Relaxed surfaces of ZnMo2O4 (Pbcm)

Miller indices refer to the conventional cell with roughly a = 5.4 Å, b = 5.8 Å, c = 11.2 Å. A slab's termination, or an adsorbate's site, needn't be the most stable one. Unless it was free, the lattice is the bulk crystal's, which may come from another functional.

A (110) slab (24 Mo, 48 O and 12 Zn atoms), relaxed in r2SCAN+U:
84
Lattice="7.8795 0 0 0 11.1535 0 0 0 24.9448" pbc="T T F"
O 1.887 8.365 7.297
O 3.314 5.682 7.413
O 3.314 11.048 7.413
O 6.108 1.128 7.459
O 6.108 4.449 7.459
Zn 5.301 2.788 7.842
Mo 5.241 6.296 7.783
Mo 1.39 6.478 7.806
Mo 1.39 10.253 7.806
Mo 5.241 10.434 7.783
Zn 1.637 2.788 7.946
O 4.896 8.365 8.298
O 7.273 6.773 8.445
O 7.273 9.958 8.445
O 1.117 1.131 8.557
O 3.512 2.788 8.641
O 1.117 4.446 8.557
Zn 3.153 8.365 8.981
Mo 3.117 0.755 9.332
Mo 7.041 0.779 9.301
Mo 3.117 4.821 9.332
Mo 7.041 4.798 9.301
Zn 6.725 8.365 9.382
O 5.065 5.607 9.75
O 2.262 6.763 9.666
O 2.262 9.967 9.666
O 5.065 11.124 9.75
O 6.527 2.788 9.808
O 6.177 8.365 11.203
O 7.613 5.579 11.268
O 7.613 11.151 11.268
O 2.535 1.199 11.35
O 2.535 4.378 11.35
Zn 5.934 2.788 11.594
Mo 1.684 6.342 11.662
Mo 5.618 6.365 11.688
Mo 1.684 10.388 11.662
Mo 5.618 10.365 11.688
Zn 1.632 2.788 11.967
O 1.277 8.365 12.239
O 3.669 6.763 12.409
O 3.669 9.967 12.409
O 5.383 1.186 12.537
O 5.383 4.39 12.537
O 7.775 2.788 12.707
Zn 7.42 8.365 12.978
Mo 3.434 0.788 13.258
Mo 7.368 0.765 13.284
Mo 3.434 4.788 13.258
Mo 7.368 4.812 13.284
Zn 3.118 8.365 13.351
O 6.517 6.775 13.595
O 6.517 9.955 13.595
O 1.439 0.002 13.678
O 2.875 2.788 13.743
O 1.439 5.575 13.678
O 2.525 8.365 15.138
O 3.988 0.03 15.196
O 3.988 5.547 15.196
O 6.79 1.187 15.28
O 6.79 4.39 15.28
Zn 2.326 2.788 15.563
Mo 5.935 6.332 15.614
Mo 2.011 6.356 15.644
Mo 2.011 10.375 15.644
Mo 5.935 10.398 15.614
Zn 5.899 2.788 15.964
O 5.54 8.365 16.304
O 0.056 6.708 16.389
O 0.056 10.023 16.389
O 1.78 1.196 16.5
O 1.78 4.381 16.5
O 4.156 2.788 16.647
Zn 7.416 8.365 16.999
Mo 7.662 0.901 17.139
Mo 7.662 4.676 17.139
Zn 3.752 8.365 17.104
Mo 3.811 0.719 17.162
Mo 3.811 4.857 17.162
O 5.738 0.105 17.533
O 5.738 5.471 17.533
O 2.944 6.705 17.486
O 2.944 10.025 17.486
O 7.165 2.788 17.649

A (021) slab (32 Mo, 64 O and 16 Zn atoms), relaxed in r2SCAN+U:
112
Lattice="5.3604 0 0 0 23.0426 0 0 0 25.8672" pbc="T T F"
O 0.609 9.363 7.653
O 0.408 18.06 7.701
O 4.686 20.895 7.687
Mo 1.416 11.127 7.996
Mo 3.911 22.676 7.991
O 3.314 11.202 8.231
O 2.011 22.73 8.211
Mo 1.155 7.409 8.37
Mo 4.082 18.972 8.389
O 2.134 5.56 8.461
Zn 4.257 9.548 8.496
Zn 1.068 21.068 8.462
O 3.222 17.046 8.58
O 4.925 1.092 8.733
O 0.426 12.598 8.745
O 3.164 8.118 9.12
Zn 4.21 15.528 9.149
O 2.192 19.668 9.122
Zn 1.223 4.057 9.153
Mo 3.932 6.1 9.236
Mo 1.464 17.605 9.156
O 2.139 2.452 9.288
O 3.233 13.965 9.286
O 4.767 4.226 9.733
O 0.645 15.749 9.726
Mo 1.276 0.699 9.969
Mo 4.074 12.209 9.98
Mo 3.968 2.289 10.204
O 0.309 7.108 10.198
Mo 1.406 13.799 10.207
O 5.058 18.644 10.167
O 4.805 10.158 10.446
O 0.55 21.688 10.427
O 3.135 0.486 11.048
Mo 4.051 8.262 11.1
O 2.218 11.997 11.062
Mo 1.305 19.798 11.093
O 3.302 6.256 11.224
Zn 1.154 10.398 11.239
O 2.046 17.787 11.201
Zn 4.202 21.931 11.216
O 0.315 1.829 11.542
O 5.051 13.348 11.536
Zn 4.338 4.742 11.862
O 2.202 8.894 11.889
Zn 1.036 16.274 11.858
O 3.159 20.422 11.867
O 3.224 3.202 12.008
Mo 1.42 6.876 11.999
O 2.137 14.719 12.009
Mo 3.935 18.404 11.975
O 0.692 4.971 12.603
O 4.668 16.495 12.58
Mo 3.985 1.377 12.85
O 5.125 7.935 12.936
Mo 1.373 12.895 12.858
O 0.236 19.456 12.919
Mo 1.377 2.972 13.005
Mo 3.988 14.496 12.998
O 0.693 10.896 13.276
O 4.669 22.42 13.253
O 2.137 1.146 13.847
O 3.225 12.672 13.847
Mo 1.426 8.987 13.88
Mo 3.941 20.515 13.856
O 2.202 6.969 13.988
Zn 4.326 11.117 13.998
O 3.159 18.497 13.967
Zn 1.023 22.649 13.993
O 5.046 2.519 14.314
O 0.311 14.043 14.319
Zn 1.16 5.459 14.639
Zn 4.208 16.993 14.616
O 2.059 21.135 14.631
O 3.315 9.604 14.654
O 2.226 3.862 14.807
Mo 4.057 7.593 14.762
O 3.143 15.394 14.794
Mo 1.31 19.129 14.755
O 4.811 5.703 15.428
O 0.556 17.233 15.409
Mo 3.955 13.592 15.649
Mo 1.393 2.06 15.651
O 0.303 8.747 15.689
O 5.053 20.283 15.657
Mo 4.085 3.65 15.887
Mo 1.287 15.182 15.875
O 0.594 0.122 16.122
O 4.716 11.642 16.129
O 3.223 1.896 16.568
O 2.128 13.426 16.569
Mo 1.429 21.291 16.619
Zn 4.138 0.291 16.702
O 3.17 7.723 16.733
Mo 3.897 9.786 16.699
Zn 1.151 11.863 16.706
O 2.197 19.273 16.735
O 0.436 3.257 17.123
O 4.936 14.793 17.111
O 2.14 10.345 17.275
Zn 4.293 6.323 17.394
Zn 1.105 17.843 17.36
O 3.227 21.831 17.395
Mo 1.279 8.419 17.467
Mo 4.206 19.982 17.485
O 3.35 4.661 17.644
O 2.048 16.189 17.624
Mo 1.45 4.715 17.865
Mo 3.945 16.264 17.86
O 0.675 6.496 18.168
O 4.954 9.331 18.155
O 4.752 18.028 18.202

A (001) slab (8 Mo, 16 O and 4 Zn atoms), relaxed in r2SCAN+U with the first 10 atoms held:
28
Lattice="5.3604 0 0 0 5.7752 0 0 0 24.1362" pbc="T T F"
O 0.309 1.444 10.078
O 5.052 4.331 10.078
Mo 4.003 0.255 10.855
Mo 1.358 3.143 10.855
O 3.213 2.219 11.269
O 2.148 5.107 11.269
O 4.729 0.364 12.867
Zn 4.268 2.473 12.867
O 0.632 3.252 12.867
Zn 1.093 5.36 12.867
O 4.615 2.511 7.29
O 0.745 5.398 7.29
Zn 4.563 0.612 7.395
Zn 0.797 3.5 7.395
O 3.244 0.659 8.848
O 2.116 3.547 8.848
Mo 3.97 2.636 9.303
Mo 1.39 5.523 9.303
O 3.221 2.239 14.478
O 2.14 5.127 14.478
Mo 4.019 0.274 14.916
Mo 1.342 3.161 14.916
O 0.301 1.47 15.665
O 5.059 4.357 15.665
Mo 3.927 2.677 16.362
Mo 1.434 5.564 16.362
O 3.185 0.763 16.805
O 2.175 3.651 16.805

A (104) slab (40 Mo, 80 O and 20 Zn atoms), relaxed in r2SCAN+U:
140
Lattice="5.7752 0 0 0 24.1689 0 0 0 26.7922" pbc="T T F"
Mo 3.233 1.491 7.811
Mo 5.431 13.576 7.81
O 5.133 1.186 8.032
O 3.531 13.27 8.032
Zn 2.307 4.74 8.141
Zn 0.581 16.824 8.141
O 0.438 4.45 8.193
O 2.45 16.534 8.193
O 5.182 7.458 8.421
O 4.319 10.171 8.392
O 3.482 19.542 8.421
O 4.345 22.256 8.391
Mo 3.276 8.347 8.53
Mo 5.388 20.431 8.53
O 2.08 0.268 8.598
Mo 2.704 11.362 8.611
O 0.809 12.353 8.598
Mo 0.185 23.446 8.611
O 3.365 3.294 8.669
O 1.641 9.597 8.731
O 5.298 15.378 8.669
O 1.247 21.681 8.731
O 2.284 6.488 8.848
O 0.604 18.572 8.848
Zn 5.56 2.878 8.911
Zn 3.105 14.963 8.911
Mo 0.283 6.041 9.603
Mo 2.605 18.125 9.603
Mo 5.65 9.07 9.688
Mo 3.014 21.154 9.688
Zn 2.415 0.013 10.495
O 3.681 8.504 10.533
Zn 0.473 12.097 10.495
O 4.982 20.588 10.533
O 2.543 11.744 10.659
O 0.345 23.828 10.659
O 5.166 2.696 10.818
O 4.382 5.412 10.787
O 3.497 14.78 10.818
O 4.282 17.496 10.787
Mo 3.219 3.587 10.864
Mo 5.444 15.671 10.865
Mo 2.683 6.696 10.987
O 0.765 7.639 10.998
Mo 0.205 18.78 10.987
O 2.123 19.723 10.998
O 1.521 4.857 11.085
O 1.367 16.941 11.085
O 2.233 1.759 11.316
O 5.445 10.611 11.265
O 0.655 13.843 11.316
O 3.219 22.695 11.264
Zn 3.391 10.198 11.407
Zn 5.272 22.283 11.407
Mo 0.264 1.259 12.085
Mo 2.624 13.343 12.085
Mo 5.582 4.31 12.226
Mo 3.081 16.395 12.226
O 3.599 3.786 12.94
Zn 0.465 7.415 12.88
O 5.064 15.871 12.94
Zn 2.423 19.499 12.88
O 2.579 6.991 13.111
O 0.309 19.075 13.111
O 4.343 0.656 13.246
O 4.321 12.74 13.246
O 3.586 10.017 13.33
O 5.078 22.102 13.33
Mo 2.652 1.957 13.434
Mo 5.54 10.911 13.358
Mo 0.236 14.042 13.434
Mo 3.123 22.995 13.358
O 1.433 0.128 13.546
O 0.698 2.851 13.462
O 1.455 12.212 13.546
O 2.19 14.935 13.462
O 5.467 5.877 13.681
O 3.197 17.962 13.681
Zn 3.352 5.453 13.912
O 0.711 9.081 13.853
Zn 5.311 17.538 13.912
O 2.177 21.166 13.852
Mo 2.694 8.558 14.567
Mo 0.194 20.642 14.567
Mo 3.152 11.609 14.707
Mo 5.512 23.694 14.707
Zn 0.504 2.669 15.385
Zn 2.385 14.754 15.385
O 2.557 2.257 15.528
O 5.121 11.109 15.476
O 0.331 14.342 15.528
O 3.543 23.193 15.476
O 4.409 8.011 15.707
O 4.255 20.096 15.707
O 3.653 5.229 15.794
Mo 5.57 6.172 15.806
O 5.011 17.314 15.794
Mo 3.093 18.256 15.806
Mo 0.332 9.281 15.928
Mo 2.556 21.365 15.927
O 1.494 7.456 16.005
O 2.279 10.172 15.974
O 1.394 19.541 16.005
O 0.609 22.257 15.974
O 5.431 1.124 16.133
O 3.232 13.208 16.134
Zn 3.361 0.771 16.297
O 0.794 4.364 16.259
Zn 5.302 12.855 16.297
O 2.094 16.449 16.259
Mo 2.762 3.798 17.104
Mo 0.126 15.883 17.104
Mo 3.171 6.827 17.189
Mo 5.493 18.911 17.189
O 5.172 6.38 17.944
Zn 2.672 9.989 17.881
O 3.491 18.465 17.944
Zn 0.217 22.074 17.881
O 4.529 3.271 18.061
O 0.477 9.574 18.124
O 4.135 15.355 18.061
O 2.411 21.659 18.124
O 3.696 0.515 18.194
Mo 5.591 1.506 18.181
O 4.967 12.6 18.194
Mo 3.073 13.591 18.181
Mo 0.388 4.521 18.262
Mo 2.5 16.606 18.263
O 1.431 2.696 18.401
O 2.294 5.41 18.371
O 1.457 14.781 18.401
O 0.594 17.495 18.371
O 3.325 8.418 18.599
O 5.338 20.503 18.599
Zn 5.194 8.128 18.651
Zn 3.469 20.213 18.651
O 2.245 11.682 18.76
O 0.644 23.766 18.76
Mo 0.345 11.377 18.981
Mo 2.544 23.461 18.982

A (100) slab (16 Mo, 32 O and 8 Zn atoms), relaxed in r2SCAN+U:
56
Lattice="5.7752 0 0 0 11.1535 0 0 0 24.2357" pbc="T T F"
O 2.189 6.67 7.418
O 2.189 10.061 7.418
O 0.638 1.21 7.476
O 0.638 4.367 7.476
Mo 2.571 0.807 8.178
Zn 5.62 2.788 8.166
Mo 2.571 4.77 8.178
Mo 0.294 6.294 8.154
Zn 2.476 8.365 8.224
Mo 0.294 10.436 8.154
O 3.273 2.788 8.484
O 0.212 8.365 8.712
O 4.319 0.016 9.181
O 4.319 5.561 9.181
O 1.442 5.587 9.752
O 1.442 11.143 9.752
O 5.58 2.788 10.143
O 3.177 8.365 10.051
Zn 3.463 2.788 10.434
Zn 5.3 8.365 10.465
Mo 5.525 0.785 10.826
Mo 5.525 4.791 10.826
Mo 3.144 6.381 10.802
Mo 3.144 10.349 10.802
O 3.547 1.201 11.544
O 3.547 4.376 11.544
O 5.095 6.784 11.573
O 5.095 9.946 11.573
O 0.66 1.201 12.692
O 0.66 4.376 12.692
O 2.207 6.784 12.663
O 2.207 9.946 12.663
Mo 2.637 0.785 13.41
Mo 2.637 4.791 13.41
Mo 0.256 6.381 13.434
Mo 0.256 10.349 13.434
Zn 0.575 2.788 13.802
Zn 2.412 8.365 13.77
O 2.692 2.788 14.093
O 0.289 8.365 14.185
O 4.33 5.587 14.484
O 4.33 11.143 14.484
O 1.432 0.016 15.055
O 1.432 5.561 15.055
O 3.099 8.365 15.524
O 0.385 2.788 15.752
Zn 5.363 8.365 16.011
Mo 5.459 0.807 16.058
Zn 2.732 2.788 16.07
Mo 5.459 4.77 16.058
Mo 3.182 6.294 16.081
Mo 3.182 10.436 16.081
O 3.525 1.21 16.76
O 3.525 4.367 16.76
O 5.077 6.67 16.818
O 5.077 10.061 16.818

A (120) slab (40 Mo, 80 O and 20 Zn atoms), relaxed in r2SCAN+U:
140
Lattice="11.1535 0 0 0 12.1773 0 0 0 27.3335" pbc="T T F"
O 2.788 10.29 7.449
Zn 8.365 11.301 7.761
O 6.61 11.522 7.802
O 10.12 11.522 7.802
O 8.365 3.692 7.96
Mo 0.928 10.556 7.987
Mo 4.649 10.556 7.987
Mo 6.513 4.388 8.292
Mo 10.218 4.388 8.292
O 6.747 6.45 8.298
O 9.984 6.45 8.298
O 5.679 2.424 8.556
O 11.052 2.424 8.556
Zn 2.788 4.383 8.631
O 5.602 9.013 8.761
O 11.128 9.013 8.761
O 1.085 4.966 8.884
O 4.492 4.966 8.884
Zn 8.365 7.149 8.944
Mo 0.701 7.052 9.025
Mo 4.876 7.052 9.025
O 2.788 7.534 9.229
Mo 6.323 0.659 9.422
Mo 10.408 0.659 9.422
O 1.225 11.991 9.409
O 4.352 11.991 9.409
Zn 2.788 0.888 9.729
O 2.788 2.766 9.802
O 8.365 1.145 9.852
Zn 8.365 3.02 9.941
Mo 0.716 3.274 10.279
Mo 4.861 3.274 10.279
O 6.803 4.14 10.336
O 9.927 4.14 10.336
O 8.365 8.432 10.386
Zn 2.788 8.78 10.659
Mo 6.369 9.139 10.715
Mo 10.361 9.139 10.715
O 6.75 11.188 10.82
O 9.98 11.188 10.82
O 5.613 7.1 10.956
O 11.118 7.1 10.956
O 0.003 1.566 11.298
O 5.573 1.566 11.298
O 1.204 9.637 11.43
O 4.373 9.637 11.43
Mo 0.779 11.713 11.531
Mo 4.797 11.713 11.531
Zn 8.365 11.993 11.507
O 2.788 0.264 11.757
O 1.194 4.514 11.969
O 4.383 4.514 11.969
Mo 6.356 5.377 11.992
Mo 10.374 5.377 11.992
Zn 2.788 5.555 12.256
O 8.365 5.971 12.429
O 2.788 7.444 12.369
Zn 8.365 7.86 12.535
Mo 0.781 8.03 12.798
Mo 4.795 8.03 12.798
O 6.774 8.904 12.84
O 9.957 8.904 12.84
O 8.365 0.983 13.005
Zn 2.788 1.397 13.272
Mo 6.36 1.677 13.27
Mo 10.371 1.677 13.27
O 6.764 3.754 13.337
O 9.966 3.754 13.337
O 0.001 11.818 13.522
O 5.576 11.818 13.522
O -0.001 6.3 13.812
O 5.578 6.3 13.812
O 1.188 2.187 13.997
O 4.389 2.187 13.997
Mo 0.783 4.264 14.064
Mo 4.794 4.264 14.064
Zn 8.365 4.544 14.061
O 2.788 4.958 14.329
O 1.197 9.214 14.494
O 4.38 9.214 14.494
Mo 6.358 10.088 14.535
Mo 10.372 10.088 14.535
Zn 2.788 10.258 14.799
O 2.788 12.147 14.905
O 8.365 10.674 14.964
Zn 8.365 0.386 15.077
Mo 0.779 0.564 15.342
Mo 4.797 0.564 15.342
O 6.771 1.427 15.364
O 9.96 1.427 15.364
O 8.365 5.677 15.577
Zn 2.788 6.125 15.827
Mo 6.356 6.405 15.802
Mo 10.374 6.405 15.802
O 6.781 8.481 15.904
O 9.95 8.481 15.904
O 5.58 4.375 16.036
O 11.15 4.375 16.036
O 0.036 11.018 16.377
O 5.541 11.018 16.377
O 1.173 6.93 16.513
O 4.403 6.93 16.513
Mo 0.792 8.979 16.618
Mo 4.785 8.979 16.618
Zn 8.365 9.338 16.674
O 2.788 9.686 16.947
O 1.226 1.801 16.998
O 4.35 1.801 16.998
Mo 6.292 2.666 17.055
Mo 10.438 2.666 17.055
Zn 2.788 2.921 17.393
O 8.365 3.174 17.531
O 2.788 4.796 17.481
Zn 8.365 5.053 17.604
Mo 0.746 5.282 17.912
Mo 4.831 5.282 17.912
O 6.802 6.127 17.925
O 9.928 6.127 17.925
O 8.365 10.584 18.104
Mo 6.278 11.066 18.309
Mo 10.452 11.066 18.309
O 6.661 0.974 18.449
O 10.069 0.974 18.449
Zn 2.788 10.969 18.389
O 0.025 9.105 18.572
O 5.552 9.105 18.572
Zn 8.365 1.558 18.702
O 0.102 3.516 18.777
O 5.475 3.516 18.777
Mo 0.936 1.553 19.042
Mo 4.641 1.553 19.042
O 1.17 11.668 19.036
O 4.407 11.668 19.036
Mo 6.505 7.562 19.347
Mo 10.225 7.562 19.347
O 2.788 2.248 19.374
O 1.033 6.596 19.532
O 4.544 6.596 19.532
Zn 2.788 6.817 19.573
O 8.365 7.828 19.885

A (111) slab (24 Mo, 48 O and 12 Zn atoms), relaxed in r2SCAN+U:
84
Lattice="7.8795 0 0 3.6466 11.8253 0 0 0 25.5064" pbc="T T F"
O 4.769 11.409 7.584
Zn 1.484 1.34 7.743
O 6.18 3.203 7.654
Zn 5.274 1.567 7.784
O 3.389 4.437 8.036
O 6.004 8.852 8.04
O 3.494 1.168 8.237
Mo 10.63 11.028 8.192
Mo 6.742 10.795 8.251
O 8.71 10.169 8.446
Mo 5.311 4.903 8.561
Mo 9.342 5.085 8.647
O 1.172 2.877 8.685
O 9.813 7.017 8.854
O 6.533 0.924 9.32
O 7.343 5.125 9.372
Mo 3.146 2.967 9.53
Mo 7.111 3.006 9.525
O 4.955 6.639 9.756
Mo 5.358 8.715 9.754
O 3.467 9.442 9.758
Mo 9.249 8.727 9.872
O 5.112 3.583 10.176
O 6.141 10.684 10.212
Zn 3.182 6.477 10.404
O 2.322 4.679 10.494
O 7.271 8.129 10.485
Zn 6.791 6.285 10.803
Zn 5.925 0.283 11.017
Zn 1.631 0.181 11.342
O 2.538 1.89 11.288
O 9.035 10.311 11.387
O 7.627 3.063 11.632
O 10.159 7.696 11.587
Mo 3.128 9.636 11.927
Mo 7.091 9.68 11.922
O 5.105 8.773 12.004
O 11.414 11.768 12.028
Mo 1.7 3.65 12.241
Mo 5.625 3.657 12.278
O 5.374 1.517 12.408
O 6.203 5.689 12.505
O 6.497 11.435 13.003
O 3.679 3.782 13.099
Mo 3.428 1.642 13.229
Mo 7.353 1.649 13.266
O 9.165 5.356 13.48
O 7.595 8.351 13.505
Mo 5.609 7.444 13.586
Mo 9.571 7.488 13.58
O 1.426 2.236 13.875
O 10.42 9.427 13.919
O 3.664 6.812 14.12
O 6.515 3.409 14.219
Zn 7.422 5.118 14.167
Zn 3.126 5.015 14.49
Zn 5.909 10.839 14.705
O 6.731 0.619 15.013
O 5.429 8.995 15.023
Zn 9.517 10.646 15.102
O 3.94 1.715 15.331
O 6.557 6.439 15.297
Mo 3.45 8.397 15.635
O 9.232 7.683 15.747
Mo 7.34 8.409 15.754
O 7.745 10.484 15.751
Mo 1.942 2.292 15.983
Mo 5.907 2.331 15.977
O 1.71 0.173 16.136
O 2.519 4.375 16.187
O 10.766 10.106 16.652
O 7.881 2.421 16.823
Mo 7.591 0.212 16.86
Mo 3.742 0.395 16.946
O 3.99 6.956 17.061
O 5.559 4.13 17.271
Mo 2.069 6.097 17.316
Mo 5.957 6.328 17.257
O 5.664 0.86 17.471
O 6.695 8.272 17.469
Zn 3.779 3.731 17.721
Zn 7.57 3.958 17.763
O 2.873 2.095 17.852
O 7.93 5.713 17.925

A (113) slab (32 Mo, 64 O and 16 Zn atoms), relaxed in r2SCAN+U:
112
Lattice="7.8795 0 0 3.0604 16.2272 0 0 0 25.95" pbc="T T F"
O 6.428 1.05 7.561
O 9.481 8.752 7.756
O 9.757 14.42 8.125
O 1.094 0.149 8.266
O 3.417 1.951 8.388
O 8.395 5.888 8.364
O 4.473 9.686 8.59
O 8.415 11.228 8.556
Zn 6.756 4.741 8.7
Mo 10.131 16.036 8.736
Mo 2.452 10.328 8.763
Mo 6.452 10.592 8.767
Mo 5.481 2.322 8.919
Zn 2.241 5.148 8.937
Mo 3.153 0 8.994
Zn 8.992 12.933 9.003
Mo 1.366 2.067 9.058
Mo 8.858 7.634 9.073
Mo 4.941 7.801 9.224
O 3.028 6.848 9.316
Zn 4.737 12.755 9.298
O 6.962 8.528 9.388
O 5.139 0.093 9.695
O 2.988 12.21 9.75
O 7.343 1.71 9.843
O 5.637 14.335 9.96
O 5.911 6.046 10.131
O 1.949 3.785 10.163
O 1.834 9.191 10.366
O 5.902 11.507 10.539
O 2.295 0.987 10.58
O 8.449 13.49 10.807
O 10.668 15.251 10.75
O 4.954 3.077 10.865
O 8.737 6.798 11.14
O 4.797 8.377 11.196
Zn 3.224 2.548 11.322
Mo 2.834 7.581 11.37
Mo 6.777 7.565 11.365
Zn 6.773 2.242 11.592
Mo 2.538 13.221 11.608
Mo 6.52 13.257 11.613
Mo 4.735 15.459 11.599
Mo 8.682 15.471 11.607
Zn 5.333 10.162 11.746
Mo 5.353 4.907 11.824
Mo 1.38 4.856 11.91
O 7.326 4.039 12.044
Zn 8.922 9.957 11.965
O 3.386 5.68 12.158
O 4.501 13.472 12.442
O 6.731 15.237 12.414
O 7.175 9.411 12.476
O 9.832 11.498 12.701
O 6.163 0.943 12.83
O 2.254 3.154 12.882
O 6.213 6.47 13.068
O 2.304 8.681 13.12
O 9.575 14.353 13.249
O 1.292 0.212 13.474
O 4.797 10.613 13.536
O 7.026 12.379 13.508
O 5.082 3.943 13.792
O 1.142 5.584 13.906
Mo 7.088 4.768 14.04
Zn 10.485 15.894 13.985
Mo 3.115 4.716 14.126
Zn 6.194 15.689 14.203
Mo 2.846 10.379 14.343
Mo 5.008 12.594 14.337
Mo 8.99 12.63 14.342
Zn 1.695 7.381 14.358
Mo 6.793 10.392 14.351
Mo 5.633 2.043 14.58
Mo 1.691 2.059 14.585
Zn 5.244 7.076 14.628
O 3.67 1.247 14.754
O 7.609 2.825 14.81
O 3.513 6.547 15.084
O 3.079 12.36 15.143
O 8.739 10.6 15.2
O 6.173 8.637 15.37
O 5.625 14.344 15.41
O 6.634 0.432 15.584
O 2.556 3.577 15.819
O 6.518 5.839 15.787
O 5.89 11.516 15.989
O 9.005 7.914 16.107
O 8.54 13.64 16.201
O 3.329 9.529 16.255
O 1.506 1.096 16.562
O 5.439 2.776 16.634
Mo 3.526 1.823 16.726
Zn 6.79 13.096 16.652
Mo 7.489 1.99 16.877
Mo 7.102 7.557 16.891
Zn 2.536 12.918 16.947
Zn 6.228 4.475 17.013
Mo 2.986 7.302 17.031
Mo 5.314 9.623 16.956
Mo 9.276 9.815 17.214
Mo 5.076 15.259 17.183
Mo 9.075 15.523 17.186
Zn 1.712 4.883 17.25
O 3.113 14.624 17.393
O 7.055 16.165 17.36
O 7.953 3.735 17.586
O 5.051 7.673 17.562
O 7.374 9.475 17.683
O 9.653 11.43 17.825
O 6.865 0.872 18.194
O 2.039 8.574 18.389

A (123) slab (40 Mo, 80 O and 20 Zn atoms), relaxed in r2SCAN+U with the first 64 atoms held:
140
Lattice="12.1773 0 0 1.9802 13.5117 0 0 0 26.5363" pbc="T T F"
O 2.326 2.534 11.049
Mo 9.902 1.583 11.064
O 5.25 3.909 11.148
O 9.234 10.718 11.07
O 4.947 0.993 11.192
O 7.871 2.368 11.29
Mo 12.473 3.319 11.276
O 2.943 7.696 11.269
Mo 5.015 8.076 11.449
Zn 10.043 12.445 11.374
O 2.208 10.433 11.487
O 10.401 3.624 11.564
O 8.187 5.458 11.712
Zn 6.299 5.384 11.82
Mo 10.861 9.611 11.954
Mo 1.423 0.856 12.127
O 7.045 8.572 12.098
O 0.986 5.12 12.206
O 6.472 11.859 12.231
Mo 4.055 2.611 12.311
O 12.59 8.407 12.34
Mo 8.774 7.368 12.484
Zn 13.336 11.595 12.617
O 11.448 11.521 12.726
O 9.234 13.355 12.873
O 5.25 6.546 12.951
Mo 2.444 8.903 12.989
O 9.784 1.099 13.147
Zn 9.593 4.534 13.063
Mo 5.182 0.148 13.162
O 0.531 2.474 13.246
O 4.515 9.283 13.169
O 2.208 13.07 13.29
O 3.152 0.934 13.389
Mo 7.754 1.884 13.374
O 10.401 6.261 13.368
Mo 12.473 6.641 13.547
Zn 5.323 11.01 13.473
O 9.666 8.998 13.586
O 5.682 2.189 13.663
O 3.468 4.023 13.81
Zn 1.58 3.949 13.919
Mo 6.142 8.176 14.052
O 2.326 7.137 14.197
Mo 10.861 12.933 14.225
O 8.444 3.685 14.305
O 1.753 10.424 14.33
Mo 11.513 1.176 14.41
O 7.871 6.972 14.438
Mo 4.055 5.933 14.583
Zn 8.617 10.16 14.716
O 6.729 10.086 14.824
O 12.708 5.111 15.049
O 4.515 11.92 14.972
Mo 9.902 7.468 15.088
Zn 4.874 3.099 15.162
O 7.045 13.176 15.246
O 7.989 1.039 15.345
O 11.973 7.848 15.267
Mo 2.444 12.225 15.261
O 9.666 11.635 15.389
Mo 3.034 0.449 15.473
O 5.682 4.826 15.466
O 12.59 13.01 15.487
O 11.893 13.183 7.463
Zn 8.789 0.954 8.235
O 1.498 1.595 8.176
O 10.063 11.291 8.288
Mo 11.062 3.791 8.452
Mo 8.552 12.48 8.536
O 6.918 0.892 8.558
O 4.406 2.688 8.8
Mo 12.057 11.911 8.808
O 9.691 2.451 9.032
Mo 2.484 2.907 9.032
O 9.984 5.327 8.974
O 7.015 3.999 9.078
O 7.832 9.143 9.12
O 1.781 12.059 9.142
Zn 0.671 0.265 9.265
O 12.743 3.925 9.278
Mo 4.995 4.681 9.271
Mo 9.903 9.422 9.302
O 2.97 4.879 9.421
Zn 6.954 7.641 9.354
O 6.926 11.902 9.369
Zn 11.02 6.788 9.635
O 12.856 7.055 9.63
Mo 3.4 10.818 9.905
Mo 6.16 2.296 9.984
O 5.698 6.553 10.026
O 11.843 10.087 9.989
O 11.262 13.257 10.149
Mo 8.734 4.068 10.212
O 5.148 9.777 10.276
Mo 1.294 8.789 10.431
O 3.999 13.005 10.603
Zn 5.868 13 10.567
Zn 1.975 5.95 10.667
O 11.966 1.283 10.768
Mo 7.141 10.338 10.787
O 10.015 7.921 10.859
Mo 7.775 5.206 15.749
O 4.901 7.623 15.677
O 0.97 0.749 15.768
O 10.917 2.539 15.933
Zn 12.942 9.594 15.869
Zn 9.048 2.544 15.969
Mo 1.445 6.755 16.105
O 9.768 5.767 16.26
Mo 6.182 11.476 16.325
O 3.654 2.287 16.387
O 3.073 5.457 16.547
O 9.218 8.991 16.51
Mo 11.516 4.726 16.631
Mo 8.756 13.248 16.552
O 2.061 8.489 16.906
Zn 3.896 8.756 16.901
O 11.946 10.664 17.116
O 7.99 3.641 17.168
Mo 5.014 6.122 17.234
Zn 7.963 7.903 17.182
Zn 12.266 1.767 17.271
Mo 9.922 10.863 17.265
O 2.173 11.618 17.257
O 0.958 3.485 17.395
O 7.084 6.401 17.416
O 7.901 11.545 17.458
Mo 12.432 12.636 17.504
O 5.225 13.093 17.504
O 4.931 10.218 17.562
Mo 2.86 3.633 17.729
O 10.51 12.856 17.736
O 6.018 1.14 17.978
Mo 6.364 3.064 18.001
Mo 3.853 11.754 18.085
O 4.854 4.253 18.248
Zn 4.147 1.078 18.302
O 11.44 0.435 18.36
O 3.024 2.361 19.073
